Relaxed crystal structures

InGa3As4 (I-42m), relaxed in r2SCAN:
{"group": "I-42m", "cell": {"a": 5.78, "c": 11.533}, "sites": [["In", "2a", 0, 0, 0], ["Ga", "2b", 0, 0, 0.5], ["Ga", "4d", 0, 0.5, 0.25], ["As", "8i", 0.2625, 0.2625, 0.1299]]}

InAlSb2 (I-42d), relaxed in r2SCAN:
{"group": "I-42d", "cell": {"a": 6.361, "c": 12.691}, "sites": [["Al", "4a", 0, 0, 0], ["In", "4b", 0, 0, 0.5], ["Sb", "8d", 0.2288, 0.25, 0.125]]}

InGa2AlSb4 (I-4), relaxed in r2SCAN:
{"group": "I-4", "cell": {"a": 6.252, "c": 12.467}, "sites": [["Ga", "2a", 0, 0, 0], ["Ga", "2c", 0, 0.5, 0.25], ["In", "2b", 0, 0, 0.5], ["Al", "2d", 0, 0.5, 0.75], ["Sb", "8g", 0.2397, 0.2377, 0.871]]}

InGaAl2Sb4 (I-4), relaxed in r2SCAN:
{"group": "I-4", "cell": {"a": 6.264, "c": 12.481}, "sites": [["Al", "2a", 0, 0, 0], ["Al", "2c", 0, 0.5, 0.25], ["In", "2b", 0, 0, 0.5], ["Ga", "2d", 0, 0.5, 0.75], ["Sb", "8g", 0.2387, 0.2406, 0.8705]]}

InGa4As4P (I-4), relaxed in r2SCAN:
{"group": "I-4", "cell": {"a": 9.019, "c": 5.711}, "sites": [["In", "2a", 0, 0, 0], ["Ga", "8g", 0.192, 0.4027, 0.9932], ["As", "8g", 0.1061, 0.2109, 0.2661], ["P", "2d", 0, 0.5, 0.75]]}

InAlAs2 (R3m), relaxed in r2SCAN:
{"group": "R3m", "cell": {"a": 4.163, "c": 20.434}, "sites": [["Al", "3a", 0, 0, 0], ["In", "3a", 0, 0, 0.5009], ["As", "3a", 0, 0, 0.1197], ["As", "3a", 0, 0, 0.6303]]}

InGa2Al2Sb5 (C2), relaxed in r2SCAN:
{"group": "I2", "cell": {"a": 9.838, "b": 6.237, "c": 9.858, "beta": 89.86}, "sites": [["In", "2a", 0, 0, 0], ["Ga", "4c", 0.3996, 0.0011, 0.1969], ["Al", "4c", 0.8033, 0.0002, 0.4006], ["Sb", "4c", 0.2075, 0.2635, 0.1056], ["Sb", "4c", 0.896, 0.7358, 0.2081], ["Sb", "2b", 0.5, 0.7531, 0]]}
